Relaxed structures from a DFT study of the gas-phase oxidative addition RhCl(CO) + Si2H6 → Rh(SiH3)2Cl(CO)

They can include metastable forms and fragments. Learned potentials proposed many of the starting structures.

A free molecule (1 C, 1 Cl, 6 H, 1 O, 1 Rh and 2 Si atoms, singlet), relaxed in ωB97X-D3(BJ):
12
pbc="F F F"
Rh -1.009 0.668 -0.551
C -0.63 1.689 0.957
O -0.38 2.297 1.888
Cl -1.528 -0.534 -2.372
Si 1.249 0.486 -0.856
H 1.979 0.298 0.427
H 1.647 1.795 -1.445
H 1.597 -0.617 -1.776
Si -0.749 -1.211 0.723
H -2.113 -1.788 0.83
H -0.243 -0.906 2.087
H 0.18 -2.177 0.088

An intermediate (1 C, 1 Cl, 6 H, 1 O, 1 Rh and 2 Si atoms, triplet), relaxed in ωB97X-D3(BJ):
12
pbc="F F F"
Rh -0.109 -0.867 1.112
C 0.079 0.288 2.673
O 0.193 1.002 3.55
Cl -0.397 -2.749 -0.236
Si 1.168 0.121 -1.01
H 1.683 -0.894 -1.948
H 1.546 -0.35 0.428
H 1.923 1.395 -1.107
Si -1.114 0.448 -0.977
H -1.483 1.884 -1.059
H -1.57 0.097 0.472
H -1.92 -0.376 -1.897

The reactants' complex (1 C, 1 Cl, 6 H, 1 O, 1 Rh and 2 Si atoms, triplet), relaxed in ωB97X-D3(BJ):
12
pbc="F F F"
Rh -1.035 1.512 -0.421
C -0.321 3.315 -0.295
O 0.154 4.343 -0.202
Cl -2.389 -0.358 -0.748
Si 0.712 -0.027 0.233
H 0.521 0.669 -1.154
H -0.228 0.802 1.167
H 2.09 0.33 0.657
Si 0.178 -2.294 0.189
H -0.161 -2.695 -1.194
H 1.397 -3.033 0.624
H -0.917 -2.564 1.146
